Relaxed structures from a DFT study of P on Ge's site at the Lomer edge dislocation in Ge (Fd-3m)

They can include metastable forms and reference structures, such as a clean host or a free molecule. Learned potentials proposed many of the starting structures, and made any amorphous part.

The defect in the dipole's cell (Ge559P), relaxed in r2SCAN:
560
Lattice="19.962 -20.1924 -2.0262 19.9653 20.1924 1.9898 0 0 16.0607" pbc="T T T"
Ge 20.024 -18.037 -0.018
Ge 22.137 -16.591 -0.021
Ge 18.144 -16.542 -0.017
Ge 20.492 -12.271 -0.018
Ge 24.504 -12.273 -0.023
Ge 16.584 -12.21 -0.014
Ge 12.658 -12.076 -0.012
Ge 10.642 -10.757 -0.01
Ge 14.664 -10.758 -0.014
Ge 18.561 -10.794 -0.016
Ge 22.503 -10.822 -0.021
Ge 26.572 -10.849 -0.025
Ge 8.647 -6.77 -0.008
Ge 12.644 -6.767 -0.012
Ge 16.522 -6.605 -0.014
Ge 20.398 -6.495 -0.018
Ge 24.43 -6.456 -0.023
Ge 28.557 -6.312 -0.026
Ge 32.657 -6.311 -0.03
Ge 10.645 -5.472 -0.01
Ge 6.782 -5.263 -0.008
Ge 14.51 -5.261 -0.012
Ge 18.361 -5.057 -0.016
Ge 22.34 -5.037 -0.02
Ge 26.401 -4.959 -0.024
Ge 34.813 -4.958 -0.034
Ge 30.607 -4.779 -0.03
Ge 9.401 -1.309 -0.009
Ge 11.894 -1.308 -0.01
Ge 5.636 -0.821 -0.004
Ge 15.659 -0.82 -0.015
Ge 1.607 -0.748 -0.001
Ge 19.689 -0.748 -0.018
Ge 23.723 -0.699 -0.02
Ge 37.504 -0.7 -0.037
Ge 27.827 -0.566 -0.022
Ge 33.411 -0.542 -0.005
Ge 19.685 -19.445 1.991
Ge 22.334 -15.159 1.987
Ge 18.356 -15.134 1.993
Ge 20.395 -13.698 1.988
Ge 24.426 -13.739 1.984
Ge 16.51 -13.596 1.981
Ge 10.645 -9.422 1.998
Ge 14.663 -9.42 1.995
Ge 18.559 -9.4 1.992
Ge 22.503 -9.37 1.987
Ge 26.572 -9.347 1.982
Ge 30.607 -9.336 1.979
Ge 8.63 -8.101 1.999
Ge 12.658 -8.099 1.996
Ge 16.59 -7.976 1.993
Ge 20.492 -7.923 1.99
Ge 24.505 -7.921 1.985
Ge 28.584 -7.828 1.981
Ge 10.647 -4.171 1.998
Ge 6.872 -3.901 2
Ge 14.425 -3.899 1.996
Ge 18.179 -3.64 1.991
Ge 22.157 -3.605 1.987
Ge 26.263 -3.501 1.984
Ge 34.958 -3.5 1.975
Ge 30.604 -3.248 1.979
Ge 8.874 -2.596 1.998
Ge 12.42 -2.597 1.997
Ge 5.191 -2.219 2.003
Ge 16.106 -2.216 1.993
Ge 20.056 -2.153 1.99
Ge 24.071 -2.113 1.988
Ge 37.15 -2.114 1.971
Ge 28.24 -1.979 1.983
Ge 32.98 -1.983 1.976
Ge 8.272 1.972 2.001
Ge 13.018 1.971 1.995
Ge 4.096 2.113 2.006
Ge 17.186 2.113 1.989
Ge 21.203 2.155 1.988
Ge 25.155 2.216 1.985
Ge 36.034 2.205 1.974
Ge 28.826 2.601 1.98
P 32.344 2.615 1.98
Ge 10.645 3.242 1.998
Ge 6.297 3.496 2.002
Ge 14.989 3.499 1.994
Ge 19.099 3.606 1.99
Ge 23.08 3.645 1.986
Ge 26.823 3.916 1.982
Ge 34.334 3.881 1.976
Ge 30.618 4.158 1.979
Ge 8.622 7.826 2
Ge 12.669 7.827 1.996
Ge 16.748 7.923 1.992
Ge 20.759 7.925 1.988
Ge 24.664 7.982 1.984
Ge 28.598 8.106 1.981
Ge 10.646 9.335 1.998
Ge 14.68 9.347 1.995
Ge 18.748 9.374 1.99
Ge 22.69 9.401 1.985
Ge 26.59 9.425 1.983
Ge 24.737 13.584 1.984
Ge 16.825 13.741 1.992
Ge 20.859 13.701 1.988
Ge 22.898 15.133 1.986
Ge 18.917 15.158 1.99
Ge 20.054 -18.038 3.998
Ge 22.156 -16.59 3.995
Ge 18.179 -16.549 4
Ge 20.49 -12.271 3.997
Ge 24.503 -12.273 3.992
Ge 16.577 -12.222 3.996
Ge 12.657 -12.078 4.01
Ge 10.641 -10.761 4.005
Ge 14.663 -10.761 4.001
Ge 18.554 -10.801 3.994
Ge 22.502 -10.822 3.994
Ge 26.572 -10.849 3.99
Ge 8.648 -6.77 4.007
Ge 12.644 -6.768 4.004
Ge 16.522 -6.605 4.001
Ge 20.398 -6.495 3.996
Ge 24.43 -6.457 3.992
Ge 28.557 -6.312 3.989
Ge 32.657 -6.31 3.985
Ge 10.645 -5.473 4.005
Ge 6.782 -5.263 4.007
Ge 14.51 -5.262 4.003
Ge 18.361 -5.057 3.999
Ge 22.34 -5.037 3.995
Ge 26.401 -4.96 3.992
Ge 34.813 -4.958 3.984
Ge 30.607 -4.779 3.989
Ge 9.401 -1.309 4.006
Ge 11.894 -1.308 4.005
Ge 5.636 -0.822 4.011
Ge 15.659 -0.82 4
Ge 1.607 -0.748 4.013
Ge 19.689 -0.749 3.997
Ge 23.723 -0.699 3.995
Ge 37.503 -0.699 3.979
Ge 27.828 -0.565 3.987
Ge 33.411 -0.541 3.957
Ge 7.865 0.556 4.009
Ge 13.429 0.558 4.003
Ge 3.76 0.695 4.014
Ge 17.534 0.699 3.997
Ge 21.57 0.751 3.996
Ge 25.598 0.823 3.995
Ge 35.631 0.822 3.99
Ge 29.349 1.32 3.982
Ge 31.853 1.327 3.959
Ge 10.646 4.777 4.006
Ge 6.437 4.958 4.01
Ge 14.853 4.959 4.001
Ge 18.913 5.038 3.997
Ge 22.891 5.06 3.994
Ge 26.74 5.267 3.994
Ge 34.449 5.258 3.991
Ge 30.63 5.47 3.997
Ge 8.595 6.309 4.007
Ge 12.695 6.31 4.004
Ge 16.823 6.458 4
Ge 20.853 6.497 3.995
Ge 24.727 6.612 3.992
Ge 28.616 6.758 3.976
Ge 32.609 6.79 3.988
Ge 14.681 10.849 4.003
Ge 18.75 10.826 3.998
Ge 22.693 10.796 3.993
Ge 26.594 10.765 3.991
Ge 24.667 12.212 3.991
Ge 16.747 12.276 4
Ge 20.762 12.273 3.995
Ge 12.668 12.366 4.004
Ge 19.104 16.59 3.999
Ge 23.084 16.551 3.995
Ge 21.206 18.037 3.996
Ge 19.687 -19.444 6.006
Ge 22.339 -15.157 6.003
Ge 18.361 -15.131 6.007
Ge 20.399 -13.697 6.004
Ge 24.429 -13.738 6
Ge 16.521 -13.584 6.01
Ge 10.644 -9.425 6.013
Ge 14.664 -9.421 6.01
Ge 18.558 -9.403 6.003
Ge 22.503 -9.371 6.002
Ge 26.572 -9.347 5.997
Ge 30.607 -9.336 5.995
Ge 8.63 -8.102 6.014
Ge 12.657 -8.101 6.01
Ge 16.59 -7.977 6.008
Ge 20.49 -7.925 6.003
Ge 24.505 -7.921 6
Ge 28.584 -7.828 5.997
Ge 10.646 -4.171 6.013
Ge 6.871 -3.901 6.015
Ge 14.425 -3.9 6.011
Ge 18.178 -3.64 6.006
Ge 22.155 -3.606 6.002
Ge 26.263 -3.497 5.998
Ge 34.941 -3.48 5.98
Ge 30.603 -3.238 5.992
Ge 8.874 -2.596 6.013
Ge 12.42 -2.598 6.013
Ge 5.19 -2.218 6.018
Ge 16.105 -2.217 6.008
Ge 20.055 -2.153 6.005
Ge 24.069 -2.113 6.004
Ge 37.146 -2.11 5.987
Ge 28.236 -1.972 6
Ge 32.964 -1.946 5.983
Ge 8.277 1.971 6.017
Ge 13.018 1.972 6.01
Ge 4.109 2.112 6.022
Ge 17.184 2.113 6.005
Ge 21.198 2.155 6.003
Ge 25.144 2.217 6.001
Ge 36.074 2.221 5.996
Ge 28.835 2.603 6.001
Ge 32.387 2.614 5.988
Ge 10.647 3.242 6.013
Ge 6.305 3.496 6.017
Ge 14.988 3.499 6.009
Ge 19.096 3.606 6.005
Ge 23.072 3.645 6.002
Ge 26.824 3.9 5.998
Ge 34.395 3.903 6.001
Ge 30.607 4.175 6.007
Ge 8.622 7.825 6.015
Ge 12.669 7.827 6.011
Ge 16.748 7.922 6.008
Ge 20.76 7.924 6.003
Ge 24.665 7.981 6
Ge 28.605 8.092 5.99
Ge 10.645 9.335 6.013
Ge 14.68 9.346 6.01
Ge 18.749 9.374 6.005
Ge 22.691 9.401 6.001
Ge 26.597 9.417 5.993
Ge 24.737 13.584 5.999
Ge 16.826 13.741 6.009
Ge 20.859 13.7 6.004
Ge 22.898 15.133 6.001
Ge 18.917 15.158 6.006
Ge 20.054 -18.037 8.012
Ge 22.157 -16.59 8.009
Ge 18.178 -16.549 8.013
Ge 20.493 -12.27 8.012
Ge 24.505 -12.272 8.008
Ge 16.588 -12.21 8.016
Ge 12.659 -12.082 8.018
Ge 10.642 -10.762 8.02
Ge 14.664 -10.762 8.017
Ge 18.562 -10.793 8.014
Ge 22.504 -10.822 8.01
Ge 26.573 -10.848 8.005
Ge 8.647 -6.771 8.022
Ge 12.644 -6.77 8.018
Ge 16.522 -6.606 8.016
Ge 20.395 -6.499 8.012
Ge 24.43 -6.456 8.007
Ge 28.557 -6.309 8.003
Ge 32.656 -6.307 7.999
Ge 10.644 -5.474 8.02
Ge 6.782 -5.263 8.022
Ge 14.509 -5.263 8.018
Ge 18.361 -5.057 8.014
Ge 22.338 -5.039 8.01
Ge 26.401 -4.957 8.006
Ge 34.807 -4.946 7.992
Ge 30.607 -4.774 8.002
Ge 9.401 -1.309 8.021
Ge 11.894 -1.309 8.02
Ge 5.637 -0.822 8.026
Ge 15.658 -0.82 8.015
Ge 1.608 -0.748 8.029
Ge 19.685 -0.749 8.012
Ge 23.717 -0.698 8.011
Ge 37.498 -0.694 7.995
Ge 27.818 -0.558 8.005
Ge 33.394 -0.553 8.001
Ge 7.866 0.556 8.024
Ge 13.429 0.558 8.018
Ge 3.762 0.695 8.029
Ge 17.532 0.699 8.012
Ge 21.565 0.751 8.011
Ge 25.591 0.822 8.009
Ge 35.623 0.823 8
Ge 29.358 1.304 8.004
Ge 31.85 1.302 7.994
Ge 10.647 4.776 8.021
Ge 6.439 4.958 8.025
Ge 14.853 4.959 8.016
Ge 18.912 5.038 8.013
Ge 22.889 5.062 8.01
Ge 26.743 5.264 8.006
Ge 34.472 5.269 8.006
Ge 30.61 5.482 8.01
Ge 8.597 6.309 8.023
Ge 12.696 6.311 8.019
Ge 16.822 6.458 8.016
Ge 20.852 6.498 8.011
Ge 24.73 6.608 8.006
Ge 28.607 6.771 8.005
Ge 32.608 6.776 8.003
Ge 14.681 10.849 8.018
Ge 18.751 10.826 8.014
Ge 22.694 10.795 8.009
Ge 26.596 10.761 8.002
Ge 24.67 12.209 8.004
Ge 16.747 12.275 8.016
Ge 20.762 12.273 8.011
Ge 12.668 12.367 8.019
Ge 19.1 16.592 8.013
Ge 23.083 16.55 8.01
Ge 21.205 18.038 8.011
Ge 19.687 -19.445 10.018
Ge 22.339 -15.157 10.017
Ge 18.361 -15.131 10.02
Ge 20.399 -13.697 10.019
Ge 24.429 -13.738 10.015
Ge 16.521 -13.583 10.023
Ge 10.643 -9.424 10.027
Ge 14.664 -9.421 10.024
Ge 18.557 -9.403 10.026
Ge 22.503 -9.37 10.018
Ge 26.573 -9.345 10.013
Ge 30.607 -9.334 10.01
Ge 8.629 -8.102 10.03
Ge 12.657 -8.101 10.027
Ge 16.59 -7.977 10.024
Ge 20.49 -7.925 10.023
Ge 24.506 -7.92 10.015
Ge 28.584 -7.825 10.012
Ge 10.646 -4.171 10.028
Ge 6.871 -3.902 10.03
Ge 14.425 -3.9 10.025
Ge 18.178 -3.641 10.021
Ge 22.155 -3.606 10.017
Ge 26.262 -3.498 10.014
Ge 34.949 -3.492 10.006
Ge 30.603 -3.24 10.01
Ge 8.874 -2.597 10.028
Ge 12.42 -2.598 10.027
Ge 5.191 -2.219 10.033
Ge 16.105 -2.217 10.023
Ge 20.054 -2.153 10.02
Ge 24.067 -2.113 10.018
Ge 37.147 -2.111 10.001
Ge 28.233 -1.971 10.013
Ge 32.973 -1.972 10.006
Ge 8.277 1.972 10.032
Ge 13.018 1.972 10.025
Ge 4.11 2.112 10.037
Ge 17.183 2.113 10.02
Ge 21.196 2.155 10.018
Ge 25.143 2.219 10.015
Ge 36.071 2.222 10.005
Ge 28.832 2.6 10.01
Ge 32.38 2.6 10.01
Ge 10.647 3.241 10.028
Ge 6.305 3.496 10.032
Ge 14.987 3.499 10.024
Ge 19.094 3.606 10.021
Ge 23.071 3.644 10.017
Ge 26.825 3.899 10.012
Ge 34.386 3.899 10.007
Ge 30.606 4.171 10.01
Ge 8.623 7.826 10.03
Ge 12.669 7.827 10.027
Ge 16.748 7.923 10.023
Ge 20.759 7.926 10.019
Ge 24.665 7.98 10.014
Ge 28.595 8.106 10.012
Ge 10.646 9.336 10.029
Ge 14.68 9.348 10.026
Ge 18.747 9.376 10.022
Ge 22.691 9.4 10.016
Ge 26.589 9.426 10.013
Ge 24.739 13.58 10.014
Ge 16.821 13.749 10.019
Ge 20.858 13.701 10.019
Ge 22.899 15.131 10.016
Ge 18.916 15.16 10.02
Ge 20.054 -18.038 12.026
Ge 22.156 -16.591 12.024
Ge 18.179 -16.55 12.025
Ge 20.49 -12.271 12.028
Ge 24.503 -12.273 12.023
Ge 16.576 -12.222 12.038
Ge 12.657 -12.077 12.026
Ge 10.641 -10.76 12.035
Ge 14.664 -10.761 12.032
Ge 18.554 -10.802 12.035
Ge 22.502 -10.822 12.025
Ge 26.572 -10.849 12.02
Ge 8.647 -6.77 12.037
Ge 12.644 -6.768 12.033
Ge 16.522 -6.605 12.032
Ge 20.398 -6.494 12.027
Ge 24.43 -6.455 12.023
Ge 28.557 -6.309 12.02
Ge 32.656 -6.307 12.016
Ge 10.644 -5.472 12.036
Ge 6.782 -5.263 12.038
Ge 14.51 -5.262 12.033
Ge 18.361 -5.057 12.029
Ge 22.34 -5.036 12.026
Ge 26.401 -4.957 12.022
Ge 34.807 -4.946 12.019
Ge 30.607 -4.774 12.018
Ge 9.401 -1.309 12.036
Ge 11.894 -1.309 12.035
Ge 5.637 -0.822 12.041
Ge 15.658 -0.821 12.03
Ge 1.608 -0.749 12.043
Ge 19.685 -0.749 12.027
Ge 23.717 -0.699 12.025
Ge 37.498 -0.694 12.009
Ge 27.818 -0.558 12.02
Ge 33.394 -0.552 12.012
Ge 7.866 0.556 12.039
Ge 13.429 0.558 12.033
Ge 3.762 0.695 12.044
Ge 17.532 0.699 12.027
Ge 21.565 0.751 12.025
Ge 25.59 0.822 12.021
Ge 35.623 0.823 12.009
Ge 29.357 1.304 12.017
Ge 31.849 1.302 12.026
Ge 10.647 4.776 12.036
Ge 6.439 4.958 12.04
Ge 14.853 4.959 12.031
Ge 18.912 5.038 12.028
Ge 22.89 5.061 12.024
Ge 26.743 5.264 12.019
Ge 34.473 5.27 12.008
Ge 30.609 5.483 12.009
Ge 8.597 6.309 12.038
Ge 12.696 6.311 12.034
Ge 16.822 6.458 12.031
Ge 20.852 6.498 12.026
Ge 24.73 6.608 12.022
Ge 28.607 6.772 12.019
Ge 32.608 6.776 12.013
Ge 18.747 10.831 12.029
Ge 22.693 10.796 12.023
Ge 26.596 10.761 12.025
Ge 14.68 10.852 12.033
Ge 24.669 12.21 12.024
Ge 16.743 12.284 12.03
Ge 20.761 12.274 12.026
Ge 12.668 12.369 12.034
Ge 19.101 16.593 12.029
Ge 23.084 16.55 12.024
Ge 21.206 18.037 12.025
Ge 19.685 -19.444 14.033
Ge 22.334 -15.159 14.033
Ge 18.357 -15.134 14.034
Ge 20.395 -13.697 14.035
Ge 24.426 -13.739 14.031
Ge 10.645 -9.422 14.042
Ge 14.663 -9.419 14.039
Ge 18.56 -9.399 14.037
Ge 22.503 -9.37 14.033
Ge 26.572 -9.346 14.028
Ge 30.607 -9.336 14.025
Ge 8.63 -8.101 14.045
Ge 12.658 -8.098 14.041
Ge 16.59 -7.976 14.039
Ge 20.492 -7.922 14.035
Ge 24.506 -7.921 14.03
Ge 28.584 -7.827 14.026
Ge 10.646 -4.171 14.043
Ge 6.871 -3.901 14.045
Ge 14.425 -3.9 14.041
Ge 18.178 -3.64 14.036
Ge 22.156 -3.604 14.033
Ge 26.263 -3.497 14.03
Ge 34.941 -3.479 14.032
Ge 30.602 -3.238 14.027
Ge 8.873 -2.596 14.044
Ge 12.42 -2.598 14.043
Ge 5.19 -2.218 14.048
Ge 16.105 -2.216 14.038
Ge 20.055 -2.153 14.035
Ge 24.069 -2.112 14.033
Ge 37.146 -2.11 14.015
Ge 28.236 -1.972 14.026
Ge 32.964 -1.946 14.029
Ge 8.277 1.971 14.047
Ge 13.018 1.972 14.04
Ge 17.184 2.113 14.035
Ge 21.198 2.155 14.033
Ge 25.144 2.217 14.028
Ge 36.074 2.22 14.015
Ge 28.835 2.602 14.02
Ge 32.387 2.615 14.031
Ge 10.647 3.241 14.044
Ge 6.305 3.496 14.047
Ge 14.988 3.499 14.039
Ge 19.096 3.606 14.036
Ge 23.073 3.645 14.032
Ge 26.825 3.9 14.027
Ge 34.396 3.903 14.013
Ge 30.606 4.175 14.012
Ge 8.622 7.826 14.045
Ge 12.669 7.827 14.041
Ge 16.748 7.923 14.038
Ge 20.759 7.925 14.032
Ge 24.664 7.982 14.028
Ge 28.605 8.092 14.035
Ge 10.645 9.336 14.043
Ge 14.68 9.348 14.04
Ge 18.748 9.376 14.035
Ge 22.691 9.401 14.031
Ge 26.597 9.417 14.034
Ge 24.736 13.585 14.03
Ge 16.82 13.749 14.043
Ge 20.858 13.701 14.034
Ge 22.897 15.134 14.032
Ge 18.916 15.16 14.036
Ge 16.51 -13.598 14.052
Ge 4.109 2.112 14.052
Ge 13.43 0.558 16.048
Ge 17.534 0.699 16.043
Ge 21.57 0.751 16.041
Ge 25.598 0.824 16.036
Ge 35.632 0.821 16.019
Ge 29.349 1.319 16.039
Ge 14.853 4.959 16.046
Ge 18.913 5.038 16.043
Ge 22.891 5.061 16.039
Ge 26.739 5.267 16.03
Ge 34.447 5.258 16.022
Ge 30.631 5.469 16.022
Ge 12.695 6.311 16.049
Ge 16.823 6.458 16.046
Ge 20.852 6.498 16.041
Ge 24.727 6.612 16.036
Ge 28.616 6.756 16.048
Ge 32.608 6.792 16.028
Ge 14.681 10.849 16.048
Ge 18.75 10.826 16.043
Ge 22.693 10.796 16.038
Ge 26.593 10.766 16.036
Ge 24.667 12.212 16.037
Ge 16.747 12.275 16.045
Ge 20.762 12.274 16.041
Ge 12.668 12.367 16.049
Ge 19.1 16.592 16.044
Ge 23.082 16.552 16.041
Ge 21.204 18.039 16.041
Ge 7.865 0.556 16.054
Ge 3.76 0.695 16.059
Ge 31.853 1.328 16.061
Ge 10.646 4.777 16.051
Ge 6.437 4.957 16.056
Ge 8.595 6.309 16.053
